Relaxed structures from a DFT study of these cases:
- Sn on Ga's site with added H near the interface of amorphous Al2O3 on amorphous InGaZnO4
- Sn on Ga's site near the interface of amorphous Al2O3 on amorphous InGaZnO4

They can include metastable forms and reference structures, such as a clean host or a free molecule. Learned potentials proposed many of the starting structures, and made any amorphous part.

A periodic cell (Al52Ga19HIn20O158SnZn20), relaxed in r2SCAN:
271
Lattice="11 0 0 0 11 0 0 0 25.6374" pbc="T T T"
O 7.579 9.489 0.217
O 0.292 9.927 0.241
Ga 8.31 3.768 0.316
In 2.58 3.95 0.493
Zn 6.958 0.263 0.685
Zn 3.567 0.546 0.685
O 5.721 7.191 0.667
In 9.42 9.104 1.042
Ga 5.698 5.301 1.08
O 8.973 5.342 1.111
In 3.588 7.518 1.076
O 1.401 7.73 1.138
O 5.852 3.235 1.171
In 10.956 6.153 1.172
O 3.843 5.391 1.31
O 9.102 2.67 1.596
Zn 0.005 2.9 1.647
O 3.352 9.822 1.607
O 0.418 0.977 1.746
O 3.096 2.204 1.651
Zn 1.474 9.656 1.845
O 0.948 4.483 2.171
O 5.826 0.304 2.349
O 8.8 10.623 2.439
O 9.646 7.563 2.525
Ga 5.797 2.136 2.579
O 6.389 5.543 2.872
Zn 8.453 5.829 2.973
Ga 10.37 0.311 3.093
O 4.289 7.687 3.088
Ga 2.832 2.026 3.446
Zn 8.865 2.881 3.495
O 0.408 9.742 3.498
In 4.254 9.878 3.511
O 1.028 6.706 3.709
O 7.168 2.116 3.818
O 4.587 2.702 3.896
Zn 4.984 4.708 3.992
Ga 1.331 4.863 3.975
Ga 10.732 7.999 3.96
In 7.361 10.927 4.092
O 2.895 0.371 4.197
Zn 2.852 7.114 4.242
O 1.596 3.004 4.337
O 9.387 4.545 4.255
In 6.03 7.315 4.287
O 6.028 9.372 4.423
O 10.095 1.47 4.493
O 3.2 5.19 4.591
O 7.936 6.875 4.965
O 2.936 8.821 5.108
Zn 1.581 10.184 5.076
O 8.751 10.073 5.436
Ga 5.693 2.45 5.5
O 6.188 4.242 5.556
Zn 0.109 2.954 5.653
O 10.652 8.16 5.76
O 6.453 0.855 5.854
O 0.859 4.92 5.908
In 8.296 4.968 5.956
O 5.063 6.811 6.132
In 9.722 0.542 6.495
In 2.783 4.13 6.45
O 4.117 2.434 6.607
In 8.657 8.245 6.554
Zn 0.298 6.563 6.707
O 0.762 10.74 6.756
In 3.856 8.284 6.919
O 9.699 2.631 7.028
Zn 2.699 0.959 7.056
O 1.48 2.547 7.15
O 4.022 10.411 7.244
O 9.425 6.295 7.305
Zn 5.744 5.442 7.388
O 1.715 7.697 7.598
O 6.966 8.824 7.646
In 6.277 10.85 7.609
O 7.472 4.479 7.839
Ga 0.721 9.277 7.921
O 8.357 0.407 8.114
O 4.05 4.608 8.124
In 8.071 2.554 8.537
Ga 4.391 2.68 8.546
O 6.059 1.891 8.585
O 10.051 8.959 8.669
In 0.226 2.932 8.795
Zn 8.766 5.529 8.982
O 4.188 8.306 9.012
O 3.21 1.2 9.072
Ga 3.764 10.22 9.152
O 6.015 6.195 9.379
O 1.902 9.729 9.363
O 10.77 1.05 9.594
Zn 2.21 7.597 9.562
In 6.407 8.308 9.577
O 9.488 3.794 9.661
O 5.526 10.46 9.665
O 1.675 3.81 10.004
In 9.122 10.758 10.032
Zn 1.488 0.466 10.104
Ga 4.537 5.272 10.071
O 4.549 3.391 10.335
O 0.495 6.811 10.348
O 8.456 6.957 10.281
Ga 10.061 7.919 10.33
Zn 6.076 1.165 10.531
O 7.999 1.555 10.557
O 3.125 6.357 10.708
O 7.561 9.516 10.958
Ga 2.935 2.922 11.13
O 10.295 9.485 11.34
Zn 7.194 5.835 11.387
O 2.214 1.322 11.646
In 1.205 5.229 11.564
In 9.16 2.813 11.689
O 3.562 9.256 11.805
O 5.303 5.76 11.868
Ga 4.21 7.336 11.978
O 5.174 1.188 12.22
O 0.011 3.382 12.341
O 8.193 4.562 12.348
O 2.794 4.103 12.529
Zn 5.036 10.288 12.58
O 10.207 0.829 12.793
O 5.782 8.198 12.782
Ga 0.938 1.538 12.906
Sn 7.789 8.911 12.977
Ga 10.749 9.938 13.108
Ga 2.458 9.014 13.298
Zn 4.329 4.757 13.416
O 0.721 8.313 13.42
O 0.485 5.574 13.538
O 3.254 7.239 13.513
Ga 6.014 1.957 13.635
O 7.88 2.184 13.649
H 5.687 7.925 13.756
O 1.443 10.718 13.777
O 5.925 3.783 13.921
O 6.529 10.41 13.936
Al 7.76 4.094 14.003
Al 0.07 3.976 14.14
O 0.954 2.455 14.423
Al 0.657 6.958 14.557
O 9.592 10.017 14.578
In 9.324 1.157 14.865
O 9.423 3.756 14.857
O 7.473 5.596 14.994
O 3.171 9.247 15.051
O 4.103 5.598 15.31
O 5.376 1.451 15.351
Al 3.679 7.455 15.352
O 5.605 7.529 15.366
O 10.189 7.206 15.496
Al 1.942 10.409 15.588
Al 6.268 10.928 15.618
O 1.965 6.743 15.693
Al 5.815 5.721 15.806
O 3.074 3.36 15.855
O 0.671 4.271 16.035
Al 8.633 6.49 16.043
Al 9.858 8.936 15.962
Al 1.43 2.503 16.134
Al 2.467 5.03 16.081
O 7.874 0.335 16.244
O 2.232 0.951 16.288
O 8.213 8.26 16.319
O 0.501 9.609 16.341
Al 4.629 2.744 16.398
O 10.547 1.887 16.542
Al 9.821 3.587 16.703
O 5.763 4.104 16.742
O 5.543 9.77 16.727
Al 6.513 8.213 16.843
O 8.969 5.155 17.184
O 8.086 2.828 17.257
O 3.906 7.66 17.313
O 6.74 6.353 17.358
Al 7.288 4.364 17.609
O 2.751 10.148 17.705
Al 7.907 1.171 17.802
Al 4.224 9.305 17.826
O 4.311 1.909 17.911
O 2.506 5.21 17.854
Al 2.65 1.022 18.14
O 1.563 2.579 18.061
Al 0.996 9.578 18.073
Al 2.715 6.871 18.362
O 10.347 3.53 18.517
O 6.493 0.53 18.647
Al 10.896 1.792 18.641
O 1.367 7.948 18.582
O 10.21 9.109 18.584
Al 1.165 4.306 18.678
O 6.721 8.503 18.651
O 0.883 0.208 18.82
O 9.327 0.835 18.789
O 0.132 5.756 18.936
Al 7.215 6.812 19.124
Al 9.463 5.057 19.235
O 7.497 4.731 19.335
O 8.948 6.848 19.342
Al 10.699 7.455 19.299
Al 5.124 1.509 19.468
O 4.564 9.344 19.626
Al 9.491 10.31 19.663
Al 6.389 9.961 19.771
O 3.346 0.889 19.889
O 3.459 6.733 19.961
O 5.957 6.388 20.318
O 0.467 1.924 20.444
O 1.901 4.237 20.364
O 5.995 2.802 20.452
O 7.998 10.149 20.498
Al 0.986 0.207 20.718
Al 4.85 7.761 20.733
Al 6.176 4.628 20.775
O 5.578 0.348 20.877
O 2.074 9.764 20.857
Al 3.77 10.47 20.947
O 9.78 4.713 20.961
O 0.107 7.49 21.03
Al 2.963 5.475 21.082
O 10.448 10.395 21.097
Al 1.313 2.993 21.493
O 6.213 8.761 21.451
O 4.399 4.58 21.644
Al 6.606 1.656 21.818
Al 0.066 5.789 21.826
Al 1.671 8.182 21.782
O 3.626 8.249 22.008
Al 7.597 9.608 22.132
O 1.835 6.287 22.17
O 8.272 2.345 22.257
O 7.197 4.865 22.3
Al 8.876 4.197 22.4
O 1.014 0.488 22.538
O 2.714 2.458 22.506
O 0.456 3.979 22.647
O 3.881 10.932 22.762
Al 4.162 3.374 22.92
Al 10.619 10.257 22.88
O 6.996 0.098 23.002
O 9.07 9.084 22.994
O 5.625 2.397 23.13
O 9.799 5.941 23.109
Al 2.487 0.857 23.313
O 0.781 8.877 23.284
O 5.034 6.442 23.617
Al 4.157 7.914 23.635
Al 6.589 5.764 23.711
Al 5.362 10.831 23.746
Al 9.29 7.47 23.767
Al 8.715 1.73 23.879
O 10.012 0.543 24.196
O 9.324 3.547 24.212
O 7.59 7.17 24.196
Al 0.11 3.951 24.338
O 5.372 9.125 24.252
O 4.074 3.482 24.688
O 2.841 8.058 24.77
O 2.164 0.543 24.975
Al 5.725 2.647 25.023
Al 1.057 8.407 25.018
O 6.71 4.613 25.098
O 5.208 0.814 25.232
O 7.511 1.956 25.185
O 1.002 5.168 25.217
O 10.279 7.676 25.232
Al 6.569 8.225 25.206
O 0.606 2.592 25.349
Al 0.458 0.758 25.51

A periodic cell (Al52Ga19HIn20O158SnZn20, charge +1, net moment 1 μB), relaxed in r2SCAN:
271
Lattice="11 0 0 0 11 0 0 0 25.6374" pbc="T T T"
O 7.572 9.476 0.221
O 0.275 9.913 0.239
Ga 8.29 3.727 0.305
In 2.569 3.93 0.498
Zn 6.937 0.239 0.698
Zn 3.551 0.531 0.676
O 5.707 7.173 0.652
In 9.411 9.097 1.046
Ga 5.689 5.285 1.063
O 8.98 5.305 1.06
In 3.582 7.505 1.071
O 1.397 7.716 1.134
O 5.851 3.214 1.167
In 10.955 6.134 1.152
O 3.836 5.372 1.32
O 9.058 2.639 1.614
Zn 10.961 2.884 1.64
O 3.332 9.821 1.613
O 3.088 2.182 1.654
O 0.388 0.962 1.751
Zn 1.457 9.645 1.835
O 0.925 4.451 2.165
O 5.809 0.281 2.362
O 9.633 7.532 2.498
O 8.77 10.589 2.492
Ga 5.769 2.11 2.566
O 6.389 5.544 2.851
Zn 8.437 5.804 2.897
Ga 10.343 0.31 3.107
O 4.304 7.698 3.077
Ga 2.83 2.009 3.447
Zn 8.838 2.847 3.516
O 0.375 9.724 3.471
In 4.243 9.89 3.506
O 1.018 6.685 3.688
O 7.121 2.096 3.841
O 4.58 2.69 3.889
Zn 4.961 4.708 3.948
Ga 10.714 7.969 3.933
Ga 1.298 4.844 3.962
O 9.349 4.545 4.206
Zn 2.845 7.103 4.202
In 7.368 10.927 4.168
O 2.888 0.376 4.253
In 6.045 7.344 4.259
O 1.605 2.988 4.352
O 10.062 1.448 4.528
O 5.992 9.412 4.493
O 3.178 5.183 4.56
O 7.948 6.944 4.938
Zn 1.527 10.152 5.033
O 2.91 8.819 5.065
Ga 5.747 2.439 5.471
O 6.157 4.259 5.519
O 8.745 10.084 5.537
Zn 0.109 2.879 5.648
O 10.69 8.168 5.727
O 0.821 4.875 5.89
In 8.257 5.036 5.875
O 6.659 0.956 6.012
O 5.069 6.8 6.084
In 2.771 4.077 6.375
O 4.138 2.381 6.545
In 9.718 0.489 6.638
In 8.705 8.252 6.596
Zn 0.31 6.548 6.659
In 3.881 8.294 6.836
O 0.803 10.745 6.752
Zn 2.739 0.903 6.94
O 9.759 2.555 7.092
O 1.51 2.514 7.157
O 9.418 6.301 7.242
O 4.12 10.404 7.223
Zn 5.667 5.365 7.316
O 1.76 7.658 7.542
O 7.473 4.471 7.745
O 6.993 8.836 7.684
In 6.363 10.874 7.73
Ga 0.78 9.234 7.852
O 3.985 4.523 8.1
O 8.409 0.421 8.378
Ga 4.328 2.64 8.477
In 8.074 2.608 8.462
O 10.105 8.896 8.519
O 6.031 1.916 8.633
In 0.272 2.993 8.778
Zn 8.633 5.632 8.893
O 4.143 8.273 8.932
O 3.214 1.149 9.022
Ga 3.784 10.196 9.102
O 5.956 6.061 9.253
O 1.905 9.736 9.338
O 9.58 4.02 9.531
Zn 2.24 7.573 9.506
In 6.271 8.137 9.473
O 5.552 10.364 9.736
O 10.769 1.204 9.807
Zn 1.52 0.51 10.012
O 1.695 3.857 10.038
Ga 4.536 5.227 10.086
O 8.374 7.097 10.168
Ga 10.045 7.957 10.155
O 4.523 3.333 10.343
O 0.504 6.887 10.329
In 9.056 0.157 10.478
Zn 6.009 1.834 10.634
O 7.945 2.042 10.569
O 3.169 6.39 10.714
Ga 2.897 2.944 11.189
O 9.944 9.359 11.416
In 9.214 3.329 11.5
In 1.303 5.349 11.547
O 2.212 1.315 11.629
Zn 7.172 6.143 11.556
O 6.212 8.113 11.677
O 3.721 9.276 11.791
Zn 5.371 10.38 11.754
O 7.48 10.556 11.784
O 5.293 5.68 11.865
Ga 4.393 7.397 11.922
O 5.173 1.261 12.247
O 0.025 3.346 12.345
O 8.19 4.816 12.455
O 2.783 4.138 12.57
O 10.218 0.692 12.797
Ga 0.901 1.519 12.855
Sn 7.802 9.025 12.952
Ga 10.829 9.848 13.059
O 0.864 8.283 13.321
Ga 2.633 9.068 13.287
Zn 4.323 4.839 13.436
O 0.456 5.575 13.475
O 3.504 7.311 13.498
Ga 5.971 2.02 13.671
O 7.831 2.22 13.681
O 1.462 10.682 13.764
O 5.905 3.824 13.962
Al 7.747 4.115 14.037
Al 0.091 3.972 14.128
O 9.4 9.732 14.328
O 6.302 9.765 14.281
O 0.918 2.406 14.396
Al 0.666 6.957 14.49
H 5.92 8.881 14.64
In 9.328 1.229 14.784
O 9.43 3.768 14.842
O 7.46 5.6 15.044
O 3.164 9.229 15.095
O 4.124 5.606 15.345
O 5.392 1.391 15.355
O 10.177 7.183 15.416
Al 3.713 7.453 15.358
O 5.63 7.562 15.455
O 1.981 6.718 15.595
Al 1.925 10.387 15.594
O 3.08 3.343 15.822
Al 6.224 10.882 15.757
Al 5.819 5.721 15.86
Al 9.791 8.892 15.879
O 0.684 4.256 15.982
Al 1.43 2.486 16.103
Al 2.474 5.019 16.059
Al 8.655 6.456 16.056
O 7.905 0.288 16.174
O 2.224 0.937 16.267
O 0.377 9.653 16.276
Al 4.624 2.726 16.397
O 8.213 8.209 16.365
O 10.522 1.867 16.492
Al 9.812 3.567 16.693
O 5.759 4.074 16.762
O 5.526 9.735 16.865
Al 6.52 8.168 16.959
O 8.084 2.806 17.222
O 8.973 5.133 17.197
O 3.868 7.62 17.327
O 6.718 6.314 17.422
Al 7.284 4.336 17.632
O 2.674 10.102 17.649
Al 7.935 1.146 17.765
O 2.482 5.188 17.83
O 4.297 1.865 17.886
Al 4.141 9.26 17.855
O 1.549 2.557 18.034
Al 0.912 9.558 18.039
Al 2.624 0.992 18.123
Al 2.678 6.837 18.374
O 10.343 3.499 18.501
O 1.324 7.923 18.52
O 6.513 0.521 18.606
O 10.184 9.085 18.612
Al 10.896 1.77 18.656
Al 1.168 4.277 18.683
O 6.763 8.459 18.726
O 0.868 0.186 18.805
O 9.331 0.81 18.771
O 0.137 5.723 18.946
Al 7.223 6.756 19.184
Al 9.471 5.02 19.255
Al 10.69 7.427 19.309
Al 5.121 1.478 19.445
O 7.504 4.692 19.357
O 8.956 6.803 19.371
O 4.544 9.306 19.625
Al 9.469 10.296 19.677
Al 6.38 9.933 19.782
O 3.337 0.844 19.856
O 3.431 6.71 19.967
O 5.936 6.346 20.342
O 0.47 1.899 20.436
O 5.976 2.769 20.441
O 1.907 4.204 20.36
O 7.979 10.166 20.516
Al 0.979 0.175 20.714
Al 4.839 7.73 20.743
O 5.566 0.318 20.846
Al 6.154 4.586 20.793
O 2.063 9.734 20.847
Al 3.757 10.441 20.943
O 9.79 4.668 20.972
O 0.117 7.459 21.031
Al 2.955 5.446 21.094
O 10.438 10.377 21.097
O 6.204 8.74 21.448
Al 1.311 2.965 21.496
O 4.389 4.548 21.65
Al 6.593 1.625 21.81
Al 0.068 5.758 21.841
Al 1.668 8.157 21.79
O 3.617 8.231 22.009
Al 7.585 9.588 22.139
O 8.258 2.315 22.245
O 1.834 6.26 22.185
O 7.188 4.835 22.302
Al 8.863 4.163 22.401
O 1.007 0.466 22.529
O 2.711 2.425 22.5
O 0.47 3.959 22.652
O 3.875 10.91 22.754
Al 4.15 3.345 22.926
Al 10.61 10.236 22.88
O 6.976 0.078 22.997
O 9.061 9.061 22.992
O 5.613 2.369 23.125
O 9.793 5.917 23.11
Al 2.478 0.83 23.31
O 0.775 8.859 23.282
O 5.025 6.423 23.602
Al 4.151 7.895 23.637
Al 6.581 5.746 23.707
Al 5.35 10.813 23.749
Al 9.284 7.447 23.768
Al 8.703 1.703 23.868
O 10.002 0.52 24.189
O 9.316 3.516 24.197
O 7.583 7.151 24.193
O 5.367 9.107 24.25
Al 0.099 3.93 24.338
O 4.062 3.455 24.692
O 2.836 8.048 24.769
O 2.146 0.525 24.972
Al 5.716 2.626 25.019
Al 1.049 8.392 25.016
O 6.693 4.59 25.089
O 5.198 0.793 25.236
O 7.502 1.934 25.177
O 1.004 5.146 25.211
O 10.274 7.662 25.23
Al 6.566 8.21 25.202
O 0.584 2.573 25.356
Al 0.441 0.743 25.51

A periodic cell (Al52Ga19HIn20O158SnZn20, charge +1, net moment 1 μB), relaxed in r2SCAN:
271
Lattice="11 0 0 0 11 0 0 0 25.6374" pbc="T T T"
O 7.586 9.491 0.232
O 0.288 9.929 0.244
Ga 8.305 3.754 0.316
In 2.583 3.958 0.505
O 5.715 7.186 0.649
Zn 6.952 0.258 0.706
Zn 3.561 0.556 0.692
Ga 5.703 5.304 1.079
O 8.986 5.336 1.069
In 3.595 7.528 1.085
O 1.41 7.735 1.139
In 9.426 9.113 1.058
O 5.865 3.24 1.176
In 10.967 6.155 1.163
O 3.849 5.396 1.328
O 9.087 2.671 1.617
O 3.351 9.836 1.618
O 3.099 2.211 1.659
Zn 10.992 2.906 1.651
O 0.407 0.982 1.755
Zn 1.475 9.664 1.842
O 0.945 4.484 2.173
O 5.828 0.307 2.369
O 9.654 7.554 2.518
O 8.793 10.614 2.487
Ga 5.798 2.138 2.579
O 6.411 5.572 2.864
Zn 8.456 5.829 2.916
Ga 10.365 0.33 3.111
O 4.327 7.718 3.091
Ga 2.853 2.043 3.456
Zn 8.864 2.887 3.519
O 0.4 9.749 3.483
In 4.269 9.912 3.511
O 1.052 6.722 3.698
O 7.157 2.125 3.835
O 4.604 2.721 3.896
Zn 4.996 4.734 3.975
Ga 1.338 4.882 3.97
Ga 10.739 7.996 3.953
O 2.914 0.401 4.236
O 9.374 4.58 4.225
Zn 2.874 7.14 4.234
In 7.385 10.95 4.158
O 1.623 3.025 4.35
In 6.066 7.364 4.288
O 10.094 1.481 4.523
O 6.019 9.429 4.494
O 3.213 5.217 4.579
O 7.968 6.971 4.977
Zn 1.566 10.189 5.038
O 2.95 8.854 5.092
Ga 5.75 2.469 5.489
O 6.191 4.279 5.54
O 8.768 10.108 5.526
Zn 0.133 2.942 5.652
O 10.717 8.2 5.747
O 0.857 4.926 5.898
In 8.293 5.062 5.907
O 6.627 0.952 5.966
O 5.098 6.837 6.126
In 2.801 4.13 6.408
In 9.749 0.546 6.59
O 4.145 2.427 6.566
In 8.731 8.293 6.624
Zn 0.339 6.586 6.687
O 0.832 10.787 6.75
In 3.912 8.334 6.875
Zn 2.744 0.956 6.981
O 9.76 2.623 7.071
O 1.518 2.57 7.16
O 9.453 6.338 7.279
O 4.148 10.446 7.25
Zn 5.713 5.419 7.362
O 1.795 7.698 7.563
O 7.017 8.875 7.735
In 6.367 10.897 7.701
O 7.494 4.53 7.78
Ga 0.805 9.277 7.853
O 4.032 4.576 8.121
O 8.429 0.454 8.292
In 8.091 2.647 8.47
Ga 4.368 2.684 8.506
O 10.127 8.943 8.527
O 6.063 1.934 8.583
In 0.277 3.04 8.78
Zn 8.677 5.67 8.939
O 3.223 1.201 9.032
O 4.199 8.339 8.975
Ga 3.811 10.258 9.136
O 6.01 6.106 9.344
O 1.936 9.768 9.333
Zn 2.276 7.618 9.532
In 6.313 8.21 9.546
O 9.576 4.026 9.572
O 10.808 1.231 9.754
O 5.545 10.497 9.818
Zn 1.536 0.524 10.034
O 1.717 3.863 10.04
Ga 4.569 5.231 10.117
O 8.418 7.155 10.215
Ga 10.107 7.989 10.171
In 9.143 0.096 10.327
O 4.555 3.342 10.349
O 0.536 6.878 10.312
O 7.979 1.962 10.528
Zn 6.069 1.512 10.554
O 3.19 6.399 10.719
Ga 2.936 2.944 11.181
O 10.206 9.462 11.32
In 9.184 3.245 11.53
In 1.303 5.336 11.54
Zn 7.17 6.117 11.505
O 2.225 1.329 11.645
O 7.602 10.433 11.574
O 6.149 8.156 11.709
O 3.652 9.259 11.806
O 5.301 5.687 11.913
Ga 4.373 7.39 11.935
Zn 5.312 10.316 11.959
O 5.207 1.24 12.242
O 0.013 3.35 12.344
O 8.176 4.79 12.433
O 2.795 4.141 12.566
O 10.229 0.731 12.856
Ga 0.911 1.548 12.867
Sn 7.761 9.081 12.972
Ga 10.842 9.876 13.044
Ga 2.603 9.053 13.311
Zn 4.323 4.836 13.448
O 0.848 8.282 13.365
O 0.465 5.571 13.477
O 3.513 7.302 13.536
Ga 5.97 2.025 13.664
O 7.833 2.236 13.664
O 1.469 10.688 13.777
O 5.898 3.83 14.029
Al 7.75 4.122 14.025
Al 0.091 3.973 14.121
O 6.3 9.941 14.077
O 9.417 9.731 14.316
O 0.991 2.458 14.391
Al 0.649 6.943 14.502
H 5.872 8.204 14.708
In 9.303 1.205 14.787
O 9.431 3.785 14.842
O 7.446 5.618 15.03
O 3.132 9.213 15.126
O 5.39 1.384 15.349
O 4.139 5.628 15.405
O 10.17 7.166 15.439
Al 3.635 7.442 15.386
O 5.625 7.59 15.427
O 1.957 6.69 15.616
Al 1.905 10.395 15.592
Al 6.22 10.831 15.623
O 3.095 3.344 15.85
Al 5.834 5.618 15.882
Al 9.797 8.89 15.86
O 0.678 4.252 16.018
Al 1.433 2.482 16.11
Al 2.471 5.003 16.091
Al 8.643 6.447 16.062
O 7.888 0.246 16.154
O 2.228 0.933 16.282
O 8.207 8.213 16.343
O 0.372 9.651 16.292
Al 4.627 2.682 16.406
O 10.534 1.861 16.466
Al 9.828 3.557 16.684
O 5.776 4.029 16.804
O 5.55 9.727 16.825
Al 6.557 8.205 17.004
O 8.099 2.748 17.217
O 8.931 5.105 17.192
O 3.888 7.63 17.316
O 6.667 6.36 17.393
Al 7.921 1.085 17.75
Al 7.306 4.246 17.663
O 2.683 10.103 17.676
Al 4.163 9.281 17.843
O 4.295 1.844 17.906
O 2.497 5.192 17.855
O 1.545 2.554 18.046
Al 2.621 0.985 18.142
Al 0.918 9.555 18.053
Al 2.701 6.846 18.383
O 10.33 3.49 18.502
O 1.334 7.914 18.516
O 6.51 0.498 18.633
O 10.195 9.078 18.634
Al 10.889 1.765 18.667
Al 1.17 4.275 18.687
O 0.87 0.188 18.813
O 9.332 0.785 18.755
O 6.795 8.472 18.75
O 0.13 5.715 18.929
Al 7.219 6.743 19.177
Al 9.475 5.015 19.259
O 8.954 6.793 19.348
Al 10.695 7.419 19.305
O 7.495 4.693 19.357
Al 5.12 1.467 19.466
O 4.561 9.308 19.621
Al 9.475 10.29 19.693
Al 6.389 9.941 19.81
O 3.329 0.84 19.884
O 3.443 6.719 19.977
O 5.94 6.348 20.342
O 0.467 1.905 20.445
O 5.981 2.769 20.448
O 1.901 4.214 20.368
O 7.989 10.182 20.542
Al 0.99 0.181 20.722
Al 6.147 4.588 20.807
Al 4.851 7.736 20.755
O 2.06 9.729 20.847
O 5.564 0.319 20.87
O 9.789 4.675 20.977
O 0.121 7.451 21.027
Al 3.757 10.427 20.962
Al 2.958 5.452 21.099
O 10.448 10.385 21.109
Al 1.312 2.97 21.505
O 6.216 8.745 21.458
O 4.391 4.551 21.651
Al 6.6 1.63 21.824
Al 1.668 8.162 21.795
Al 0.075 5.761 21.852
O 3.629 8.261 22.011
O 1.845 6.273 22.192
Al 7.591 9.597 22.161
O 8.263 2.327 22.257
O 7.19 4.846 22.307
Al 8.865 4.175 22.41
O 1.021 0.473 22.535
O 2.714 2.439 22.511
O 0.475 3.973 22.658
O 3.878 10.918 22.77
Al 4.155 3.354 22.935
Al 10.618 10.249 22.891
O 6.981 0.09 23.012
O 9.071 9.074 23.007
O 5.619 2.381 23.133
O 9.798 5.929 23.116
Al 2.486 0.843 23.322
O 0.78 8.864 23.286
O 5.033 6.44 23.581
Al 4.162 7.915 23.641
Al 6.586 5.763 23.712
Al 9.294 7.459 23.78
Al 5.354 10.83 23.765
Al 8.714 1.72 23.881
O 10.014 0.537 24.196
O 9.324 3.533 24.204
O 7.59 7.168 24.197
Al 0.109 3.947 24.346
O 5.38 9.122 24.258
O 4.074 3.477 24.698
O 2.848 8.063 24.774
O 2.157 0.542 24.983
Al 5.728 2.647 25.03
Al 1.062 8.407 25.023
O 6.704 4.608 25.093
O 5.207 0.814 25.248
O 7.513 1.952 25.19
O 1.012 5.165 25.215
O 10.284 7.677 25.24
Al 6.579 8.228 25.212
O 0.596 2.59 25.36
Al 0.452 0.761 25.52
